Relaxed surfaces of Co3Se2SbTe3 (P21)

Miller indices refer to the conventional cell with roughly a = 9.2 Å, b = 6.2 Å, c = 6.4 Å, beta = 92.8°. A slab's termination, or an adsorbate's site, needn't be the most stable one. Unless it was free, the lattice is the bulk crystal's, which may come from another functional.

A (100) slab (6 Co, 2 Sb, 4 Se and 6 Te atoms, net moment 3.8 μB), relaxed in RPBE:
18
Lattice="6.1924 0 0 0 6.4923 0 0 0 21.9141" pbc="T T F"
Se 5.276 2.649 7.191
Se 3.939 5.967 7.21
Co 6.041 0.462 7.896
Co 3.251 3.7 7.897
Te 0.835 4.547 8.306
Sb 2.288 1.294 8.383
Te 5.331 0.441 10.285
Te 3.961 3.687 10.288
Co 0.015 4.641 10.927
Co 3.111 1.393 10.987
Te 0.865 2.347 11.626
Te 2.235 5.593 11.629
Sb 5.384 4.74 13.531
Te 3.931 1.487 13.608
Co 0.155 2.334 14.017
Co 2.945 5.572 14.018
Se 0.842 0.067 14.704
Se 2.179 3.385 14.723

A (100) slab with CO2H added as an adsorbate (1 C, 6 Co, 1 H, 2 O, 2 Sb, 4 Se and 6 Te atoms, net moment 2.8 μB), relaxed in RPBE with the first 10 atoms held:
22
Lattice="6.1924 0 0 0 6.4923 0 0 0 21.9141" pbc="T T F"
Se 5.276 2.649 5.941
Se 3.939 5.967 5.96
Co 6.041 0.462 6.646
Co 3.251 3.7 6.647
Sb 2.288 1.294 7.133
Te 0.835 4.547 7.056
Te 5.331 0.441 9.035
Te 3.961 3.687 9.038
Co 3.111 1.393 9.737
Co 0.015 4.641 9.677
Te 0.866 2.347 10.362
Te 2.244 5.572 10.435
Te 3.906 1.485 12.301
Sb 5.401 4.731 12.263
Co 0.133 2.313 12.725
Co 3.001 5.592 12.93
Se 0.806 0.057 13.451
Se 2.124 3.3 13.469
C 3.615 5.679 14.786
O 3.465 0.434 15.361
O 4.09 4.757 15.43
H 3.814 0.359 16.276

A (100) slab with CO2H added as an adsorbate (1 C, 6 Co, 1 H, 2 O, 2 Sb, 4 Se and 6 Te atoms, net moment 2.8 μB), relaxed in RPBE with the first 10 atoms held:
22
Lattice="6.1924 0 0 0 6.4923 0 0 0 21.9141" pbc="T T F"
Se 5.276 2.649 5.941
Se 3.939 5.967 5.96
Co 6.041 0.462 6.646
Co 3.251 3.7 6.647
Sb 2.288 1.294 7.133
Te 0.835 4.547 7.056
Te 5.331 0.441 9.035
Te 3.961 3.687 9.038
Co 3.111 1.393 9.737
Co 0.015 4.641 9.677
Te 0.861 2.362 10.334
Te 2.226 5.583 10.46
Te 3.899 1.504 12.274
Sb 5.349 4.706 12.38
Co 0.128 2.307 12.68
Co 2.947 5.587 12.861
Se 0.78 0.108 13.401
Se 2.11 3.314 13.432
O 3.36 5.819 14.796
O 5.098 4.35 14.951
C 4.251 5.143 15.428
H 4.246 5.311 16.526
